Relaxed structures from a DFT study of Pt on Ge's site at the perfect screw dislocation in Ge (Fd-3m)

They can include metastable forms and reference structures, such as a clean host or a free molecule. Learned potentials proposed many of the starting structures, and made any amorphous part.

The defect in the perfect supercell (Ge575Pt, charge +2), relaxed in r2SCAN:
576
Lattice="20.8635 -19.6703 0 20.8635 19.6703 0 0 0 16.0607" pbc="T T T"
Ge 20.863 -17.21 0
Ge 23.183 -16.392 0
Ge 16.228 -13.93 0
Ge 23.181 -13.933 -0.001
Ge 18.547 -13.113 0
Ge 25.501 -13.115 -0.001
Ge 11.591 -10.653 0
Ge 18.545 -10.653 0
Ge 25.495 -10.657 -0.002
Ge 13.909 -9.835 0
Ge 20.864 -9.834 0
Ge 27.819 -9.836 0
Ge 13.909 -7.376 0
Ge 20.863 -7.375 -0.001
Ge 9.273 -6.557 0
Ge 16.227 -6.556 0
Ge 23.182 -6.554 -0.001
Ge 9.272 -4.098 0
Ge 16.227 -4.097 0
Ge 23.18 -4.096 -0.001
Ge 30.133 -4.092 -0.001
Ge 37.093 -4.094 0.002
Ge 4.638 -3.278 0
Ge 11.591 -3.28 -0.001
Ge 18.544 -3.277 -0.001
Ge 25.497 -3.276 -0.001
Ge 32.449 -3.278 0.008
Ge 4.636 -0.82 0
Ge 11.59 -0.82 0
Ge 18.545 -0.819 -0.001
Ge 25.498 -0.818 -0.001
Ge 39.41 -0.816 0.001
Ge 0.003 0.002 0
Ge 6.955 -0.001 -0.001
Ge 13.908 -0.003 -0.001
Ge 20.863 0 -0.001
Ge 27.815 0.002 -0.001
Ge 34.775 0.003 0.003
Ge 6.954 2.458 0
Ge 13.909 2.457 0
Ge 20.864 2.459 0
Ge 27.817 2.461 0
Ge 34.774 2.467 0.001
Ge 9.272 3.275 -0.001
Ge 16.226 3.274 0
Ge 23.181 3.279 0
Ge 30.134 3.278 0.001
Ge 37.093 3.28 0.001
Ge 9.271 5.736 0
Ge 16.229 5.734 0.001
Ge 23.182 5.737 0.001
Ge 30.137 5.739 0.001
Ge 11.59 6.549 -0.001
Ge 18.546 6.554 0.001
Ge 25.499 6.557 0.001
Ge 32.454 6.557 0.001
Ge 11.59 9.014 -0.002
Ge 18.549 9.012 0
Ge 25.5 9.015 0.001
Ge 20.866 9.835 0.001
Ge 27.818 9.834 0
Ge 20.866 12.292 0.002
Ge 27.818 12.293 0.001
Ge 23.184 13.115 0.001
Ge 23.182 15.572 0.001
Ge 18.553 16.396 0.001
Ge 19.706 -16.39 2.008
Ge 19.705 -13.932 2.008
Ge 26.658 -13.935 2.008
Ge 15.069 -13.113 2.008
Ge 22.024 -13.113 2.008
Ge 15.069 -10.653 2.007
Ge 22.022 -10.655 2.007
Ge 28.977 -10.657 2.007
Ge 10.432 -9.835 2.008
Ge 17.387 -9.834 2.008
Ge 24.342 -9.834 2.008
Ge 10.432 -7.377 2.008
Ge 17.387 -7.376 2.007
Ge 24.345 -7.378 2.002
Ge 31.297 -7.377 2.004
Ge 12.75 -6.557 2.008
Ge 19.705 -6.554 2.007
Ge 26.666 -6.552 2.006
Ge 33.61 -6.552 1.992
Ge 5.796 -4.099 2.008
Ge 12.749 -4.098 2.007
Ge 19.704 -4.096 2.007
Ge 26.657 -4.097 2.006
Ge 33.614 -4.095 2.009
Ge 8.114 -3.279 2.007
Ge 15.067 -3.279 2.007
Ge 22.021 -3.276 2.007
Ge 28.972 -3.275 2.011
Ge 35.932 -3.276 2.009
Ge 1.159 -0.819 2.008
Ge 8.113 -0.82 2.007
Ge 15.067 -0.82 2.007
Ge 22.021 -0.818 2.007
Ge 28.976 -0.817 2.006
Ge 35.934 -0.817 2.01
Ge 3.477 0 2.007
Ge 10.431 -0.001 2.007
Ge 17.385 -0.001 2.007
Ge 24.339 0.002 2.007
Ge 31.292 -0.001 2.012
Ge 38.252 0.003 2.009
Ge 3.476 2.458 2.008
Ge 10.43 2.458 2.007
Ge 17.387 2.458 2.007
Ge 24.34 2.46 2.008
Ge 31.298 2.462 2.006
Ge 38.251 2.461 2.009
Ge 5.795 3.277 2.007
Ge 12.748 3.274 2.006
Ge 19.704 3.277 2.008
Ge 26.657 3.28 2.008
Ge 33.614 3.28 2.009
Ge 12.749 5.735 2.008
Ge 19.706 5.735 2.008
Ge 26.659 5.738 2.009
Ge 33.615 5.74 2.008
Ge 8.112 6.555 2.008
Ge 15.064 6.554 2.001
Ge 22.023 6.556 2.009
Ge 28.976 6.556 2.009
Ge 15.073 9.02 2.012
Ge 22.024 9.014 2.008
Ge 28.978 9.015 2.008
Ge 10.432 9.835 2.006
Ge 17.389 9.833 2.007
Ge 24.341 9.835 2.008
Ge 17.384 12.287 2.017
Ge 24.341 12.293 2.009
Ge 19.705 13.118 2.003
Ge 26.66 13.114 2.008
Ge 19.706 15.574 2.01
Ge 22.025 16.394 2.008
Ge 20.864 -17.211 4.016
Ge 23.182 -16.392 4.015
Ge 16.229 -13.931 4.016
Ge 23.181 -13.934 4.015
Ge 18.547 -13.112 4.015
Ge 25.499 -13.114 4.015
Ge 11.592 -10.653 4.015
Ge 18.546 -10.654 4.015
Ge 25.499 -10.657 4.015
Ge 13.91 -9.834 4.015
Ge 20.864 -9.834 4.015
Ge 27.817 -9.837 4.014
Ge 13.911 -7.376 4.016
Ge 20.867 -7.376 4.013
Ge 27.819 -7.379 4.013
Ge 9.272 -6.557 4.016
Ge 16.229 -6.556 4.015
Ge 23.186 -6.554 4.013
Ge 30.135 -6.553 4.015
Ge 9.272 -4.099 4.015
Ge 16.227 -4.097 4.015
Ge 23.181 -4.097 4.014
Ge 30.137 -4.097 4.014
Ge 37.093 -4.094 4.016
Ge 4.637 -3.278 4.015
Ge 11.59 -3.279 4.015
Ge 18.544 -3.277 4.015
Ge 25.498 -3.276 4.015
Ge 32.452 -3.276 4.019
Ge 4.635 -0.82 4.015
Ge 11.589 -0.82 4.015
Ge 18.544 -0.817 4.015
Ge 25.499 -0.819 4.014
Ge 32.457 -0.817 4.016
Ge 39.411 -0.818 4.016
Ge 0.001 0.002 4.016
Ge 6.954 -0.001 4.015
Ge 13.907 -0.002 4.014
Ge 20.862 0.001 4.015
Ge 27.816 0.001 4.015
Ge 34.774 0.003 4.016
Ge 6.953 2.457 4.015
Ge 13.908 2.458 4.015
Ge 20.863 2.459 4.015
Ge 27.819 2.46 4.015
Ge 34.775 2.462 4.016
Ge 9.271 3.276 4.015
Ge 16.224 3.278 4.012
Ge 23.181 3.279 4.016
Ge 30.136 3.277 4.016
Ge 37.092 3.281 4.016
Ge 9.271 5.735 4.015
Ge 16.227 5.74 4.014
Ge 23.182 5.737 4.016
Ge 30.139 5.737 4.015
Ge 11.589 6.554 4.014
Ge 18.544 6.555 4.015
Ge 25.499 6.557 4.016
Ge 32.456 6.558 4.016
Ge 11.589 9.012 4.014
Ge 18.549 9.013 4.018
Ge 25.5 9.015 4.016
Ge 13.906 9.834 4.014
Ge 20.865 9.836 4.015
Ge 27.818 9.834 4.016
Ge 13.919 12.289 4.014
Ge 20.86 12.292 4.016
Ge 27.817 12.292 4.016
Ge 16.228 13.118 4.018
Ge 23.18 13.116 4.014
Ge 23.182 15.573 4.016
Ge 18.547 16.395 4.017
Ge 19.705 -16.391 6.023
Ge 19.705 -13.933 6.023
Ge 26.658 -13.935 6.022
Ge 15.07 -13.111 6.023
Ge 22.023 -13.113 6.022
Ge 15.07 -10.653 6.023
Ge 22.022 -10.655 6.022
Ge 28.976 -10.657 6.021
Ge 10.433 -9.835 6.023
Ge 17.388 -9.834 6.022
Ge 24.34 -9.836 6.021
Ge 10.432 -7.377 6.023
Ge 17.39 -7.376 6.022
Ge 24.341 -7.378 6.021
Ge 31.296 -7.379 6.019
Ge 12.75 -6.557 6.022
Ge 19.709 -6.554 6.021
Ge 26.658 -6.555 6.02
Ge 33.606 -6.551 6.022
Ge 5.794 -4.099 6.023
Ge 12.749 -4.098 6.022
Ge 19.704 -4.097 6.022
Ge 26.658 -4.098 6.021
Ge 33.615 -4.097 6.024
Ge 8.113 -3.279 6.022
Ge 15.067 -3.279 6.022
Ge 22.022 -3.277 6.021
Ge 28.975 -3.276 6.021
Ge 35.932 -3.276 6.024
Ge 1.16 -0.818 6.023
Ge 8.112 -0.821 6.022
Ge 15.067 -0.82 6.022
Ge 22.023 -0.819 6.022
Ge 28.977 -0.818 6.022
Ge 35.933 -0.818 6.024
Ge 3.478 0 6.023
Ge 10.43 -0.002 6.022
Ge 17.383 0.002 6.022
Ge 24.34 0.001 6.021
Ge 31.294 0.001 6.023
Ge 38.251 0.002 6.023
Ge 3.477 2.458 6.022
Ge 10.43 2.456 6.022
Ge 17.384 2.463 6.022
Ge 24.341 2.459 6.022
Ge 31.298 2.46 6.024
Ge 38.251 2.46 6.023
Ge 5.795 3.277 6.022
Ge 12.747 3.276 6.022
Ge 19.703 3.279 6.023
Ge 26.659 3.279 6.022
Ge 33.615 3.281 6.023
Ge 12.748 5.734 6.022
Ge 19.704 5.737 6.024
Ge 26.66 5.737 6.023
Ge 33.615 5.739 6.023
Ge 8.112 6.555 6.022
Ge 15.064 6.554 6.022
Ge 22.022 6.557 6.024
Ge 28.978 6.554 6.023
Ge 15.071 9.013 6.022
Ge 22.023 9.015 6.024
Ge 28.979 9.014 6.023
Ge 10.43 9.833 6.021
Ge 17.386 9.835 6.023
Ge 24.34 9.835 6.024
Ge 17.389 12.291 6.025
Ge 24.335 12.292 6.024
Ge 19.705 13.117 6.024
Ge 26.655 13.114 6.023
Ge 19.706 15.575 6.024
Ge 22.024 16.394 6.024
Ge 20.864 -17.211 8.03
Ge 23.182 -16.392 8.03
Ge 16.229 -13.931 8.03
Ge 23.181 -13.934 8.029
Ge 18.547 -13.112 8.03
Ge 25.499 -13.115 8.029
Ge 11.592 -10.654 8.031
Ge 18.546 -10.654 8.03
Ge 25.498 -10.657 8.028
Ge 13.91 -9.835 8.03
Ge 20.865 -9.834 8.029
Ge 27.816 -9.837 8.028
Ge 13.91 -7.376 8.03
Ge 20.865 -7.377 8.031
Ge 27.817 -7.379 8.027
Ge 9.271 -6.557 8.03
Ge 16.229 -6.556 8.029
Ge 23.185 -6.554 8.028
Ge 30.132 -6.554 8.022
Ge 9.272 -4.099 8.03
Ge 16.227 -4.097 8.03
Ge 23.181 -4.098 8.029
Ge 30.136 -4.097 8.029
Ge 37.092 -4.095 8.032
Ge 4.637 -3.278 8.031
Ge 11.59 -3.28 8.03
Ge 18.544 -3.277 8.029
Ge 25.498 -3.276 8.028
Ge 32.451 -3.277 8.029
Ge 4.636 -0.82 8.03
Ge 11.589 -0.821 8.03
Ge 18.545 -0.817 8.029
Ge 25.499 -0.818 8.03
Ge 32.457 -0.818 8.031
Ge 39.41 -0.818 8.03
Ge 0.001 0.001 8.03
Ge 6.954 -0.001 8.03
Ge 13.907 -0.002 8.03
Ge 20.863 0.001 8.029
Ge 27.816 0.002 8.028
Ge 34.774 0.003 8.03
Ge 6.953 2.457 8.029
Ge 13.907 2.457 8.029
Ge 20.864 2.459 8.03
Ge 27.818 2.461 8.03
Ge 34.775 2.461 8.03
Ge 9.271 3.276 8.029
Ge 16.224 3.278 8.031
Ge 23.181 3.279 8.029
Ge 30.136 3.276 8.031
Ge 37.092 3.28 8.03
Ge 9.271 5.734 8.029
Ge 16.227 5.74 8.03
Ge 23.182 5.737 8.03
Ge 30.139 5.737 8.033
Ge 11.588 6.554 8.028
Ge 18.544 6.555 8.032
Ge 25.5 6.557 8.03
Ge 32.456 6.557 8.03
Ge 11.588 9.012 8.029
Ge 18.547 9.013 8.03
Ge 25.5 9.014 8.031
Ge 13.905 9.833 8.03
Ge 20.864 9.836 8.032
Ge 27.818 9.834 8.03
Ge 13.916 12.288 8.032
Ge 20.857 12.292 8.033
Ge 27.817 12.292 8.03
Ge 16.226 13.117 8.032
Ge 23.178 13.116 8.034
Ge 23.181 15.572 8.031
Ge 18.546 16.394 8.031
Ge 19.706 -16.391 10.037
Ge 19.705 -13.932 10.037
Ge 26.657 -13.935 10.036
Ge 15.07 -13.113 10.038
Ge 22.024 -13.113 10.037
Ge 15.069 -10.654 10.038
Ge 22.021 -10.655 10.037
Ge 28.976 -10.658 10.034
Ge 10.432 -9.835 10.038
Ge 17.387 -9.835 10.037
Ge 24.341 -9.835 10.035
Ge 10.431 -7.376 10.038
Ge 17.387 -7.376 10.037
Ge 24.341 -7.379 10.039
Ge 31.291 -7.377 10.032
Ge 12.75 -6.557 10.037
Ge 19.705 -6.555 10.036
Ge 26.662 -6.552 10.032
Ge 5.795 -4.099 10.037
Ge 12.749 -4.098 10.037
Ge 19.703 -4.096 10.037
Ge 26.655 -4.097 10.037
Ge 33.613 -4.098 10.04
Ge 8.113 -3.279 10.038
Ge 15.067 -3.279 10.037
Ge 22.021 -3.277 10.036
Ge 28.971 -3.273 10.031
Ge 35.931 -3.277 10.04
Ge 1.159 -0.819 10.037
Ge 8.113 -0.821 10.037
Ge 15.067 -0.82 10.037
Ge 22.022 -0.819 10.037
Ge 28.976 -0.816 10.037
Ge 35.934 -0.818 10.037
Ge 3.478 0 10.037
Ge 10.431 -0.002 10.037
Ge 17.384 0 10.037
Ge 24.339 0.002 10.037
Ge 31.294 -0.004 10.036
Ge 38.251 0.002 10.037
Ge 3.476 2.458 10.037
Ge 10.43 2.457 10.037
Ge 17.387 2.459 10.037
Ge 24.34 2.46 10.037
Ge 31.298 2.46 10.042
Ge 38.252 2.461 10.037
Ge 5.795 3.277 10.037
Ge 12.748 3.273 10.037
Ge 19.704 3.277 10.037
Ge 26.658 3.28 10.038
Ge 33.614 3.279 10.037
Ge 12.748 5.734 10.035
Ge 19.706 5.736 10.039
Ge 26.659 5.738 10.038
Ge 33.615 5.74 10.039
Ge 8.111 6.554 10.036
Ge 15.063 6.552 10.043
Ge 22.023 6.556 10.038
Ge 28.977 6.556 10.038
Ge 15.073 9.016 10.03
Ge 22.024 9.014 10.039
Ge 28.978 9.015 10.038
Ge 10.43 9.834 10.036
Ge 17.387 9.833 10.041
Ge 24.341 9.835 10.038
Ge 17.377 12.288 10.037
Ge 24.34 12.292 10.038
Ge 19.7 13.118 10.046
Ge 26.658 13.113 10.037
Ge 19.704 15.573 10.038
Ge 22.025 16.393 10.039
Ge 33.605 -6.554 10.053
Ge 20.863 -17.21 12.045
Ge 23.183 -16.392 12.045
Ge 16.228 -13.931 12.046
Ge 23.18 -13.933 12.045
Ge 18.547 -13.113 12.045
Ge 25.501 -13.115 12.044
Ge 11.591 -10.653 12.046
Ge 18.545 -10.654 12.046
Ge 25.494 -10.657 12.044
Ge 13.91 -9.835 12.045
Ge 20.864 -9.834 12.044
Ge 27.817 -9.837 12.041
Ge 13.909 -7.376 12.045
Ge 20.862 -7.376 12.045
Ge 27.809 -7.383 12.049
Ge 9.272 -6.557 12.045
Ge 16.227 -6.556 12.045
Ge 23.182 -6.554 12.043
Ge 30.137 -6.549 12.035
Ge 9.272 -4.098 12.045
Ge 16.227 -4.098 12.045
Ge 23.18 -4.097 12.044
Ge 30.131 -4.094 12.043
Ge 37.089 -4.095 12.048
Ge 4.638 -3.279 12.046
Ge 11.59 -3.28 12.045
Ge 18.544 -3.277 12.044
Ge 25.497 -3.276 12.044
Ge 32.45 -3.287 12.046
Ge 4.636 -0.82 12.045
Ge 11.59 -0.82 12.045
Ge 18.545 -0.818 12.045
Ge 25.498 -0.818 12.044
Ge 39.409 -0.818 12.045
Ge 0.003 0.001 12.046
Ge 6.954 -0.002 12.045
Ge 13.908 -0.003 12.045
Ge 20.863 0 12.044
Ge 27.815 0.003 12.045
Ge 34.773 0.002 12.043
Ge 6.953 2.457 12.044
Ge 13.909 2.457 12.044
Ge 20.864 2.459 12.045
Ge 27.817 2.461 12.045
Ge 34.773 2.466 12.046
Ge 9.271 3.274 12.045
Ge 16.226 3.275 12.045
Ge 23.181 3.279 12.045
Ge 30.135 3.279 12.045
Ge 37.093 3.279 12.045
Ge 9.269 5.734 12.043
Ge 16.23 5.735 12.045
Ge 23.182 5.737 12.046
Ge 30.137 5.739 12.046
Ge 11.588 6.546 12.044
Ge 18.547 6.554 12.046
Ge 25.5 6.557 12.046
Ge 32.455 6.557 12.045
Ge 11.588 9.009 12.042
Ge 18.549 9.013 12.048
Ge 25.5 9.015 12.046
Ge 20.865 9.834 12.046
Ge 27.818 9.834 12.045
Ge 20.865 12.291 12.046
Ge 27.818 12.293 12.046
Ge 23.183 13.114 12.046
Ge 23.182 15.572 12.045
Ge 18.55 16.394 12.047
Ge 32.458 -0.812 12.052
Ge 13.905 9.821 12.055
Ge 13.883 12.291 12.095
Ge 16.219 13.119 12.064
Ge 31.337 -7.358 14.037
Ge 19.706 -16.394 14.053
Ge 19.703 -13.933 14.053
Ge 26.658 -13.93 14.052
Ge 15.069 -13.113 14.053
Ge 22.023 -13.114 14.053
Ge 15.068 -10.653 14.053
Ge 22.019 -10.655 14.053
Ge 28.97 -10.65 14.051
Ge 10.432 -9.835 14.053
Ge 17.387 -9.834 14.053
Ge 24.34 -9.835 14.052
Ge 10.432 -7.376 14.053
Ge 17.386 -7.376 14.053
Ge 24.336 -7.378 14.052
Ge 12.75 -6.557 14.053
Ge 19.705 -6.555 14.052
Ge 26.657 -6.553 14.051
Pt 33.611 -6.546 14.055
Ge 5.796 -4.099 14.053
Ge 12.75 -4.098 14.053
Ge 19.703 -4.096 14.053
Ge 26.656 -4.095 14.052
Ge 33.605 -4.131 14.063
Ge 8.114 -3.279 14.053
Ge 15.068 -3.279 14.053
Ge 22.021 -3.277 14.052
Ge 28.974 -3.276 14.052
Ge 35.93 -3.286 14.056
Ge 1.16 -0.818 14.053
Ge 8.113 -0.82 14.053
Ge 15.068 -0.82 14.053
Ge 22.022 -0.819 14.052
Ge 28.973 -0.817 14.052
Ge 35.925 -0.81 14.054
Ge 3.48 0.001 14.053
Ge 10.431 -0.003 14.052
Ge 17.385 -0.001 14.052
Ge 24.339 0.001 14.052
Ge 31.291 0.002 14.054
Ge 38.253 -0.004 14.054
Ge 3.478 2.461 14.053
Ge 10.43 2.457 14.052
Ge 17.387 2.459 14.053
Ge 24.34 2.459 14.053
Ge 31.296 2.465 14.054
Ge 38.247 2.46 14.054
Ge 5.799 3.278 14.053
Ge 12.749 3.273 14.052
Ge 19.704 3.277 14.053
Ge 26.657 3.28 14.053
Ge 33.614 3.28 14.054
Ge 12.75 5.735 14.052
Ge 19.706 5.735 14.054
Ge 26.659 5.738 14.054
Ge 33.614 5.741 14.054
Ge 15.069 6.546 14.053
Ge 8.12 6.555 14.052
Ge 22.023 6.556 14.054
Ge 28.977 6.556 14.054
Ge 15.072 9.008 14.053
Ge 22.025 9.014 14.054
Ge 28.978 9.015 14.053
Ge 10.443 9.838 14.05
Ge 17.388 9.832 14.054
Ge 24.342 9.835 14.053
Ge 17.393 12.291 14.055
Ge 24.341 12.293 14.054
Ge 19.713 13.117 14.054
Ge 26.659 13.113 14.053
Ge 19.706 15.573 14.054
Ge 22.027 16.394 14.054
Ge 27.819 -7.381 16.05
Ge 13.905 9.832 16.048
Ge 13.9 12.306 16.012
Ge 30.152 -6.548 16.056
Ge 32.457 -0.805 16.057
Ge 16.233 13.12 16.052
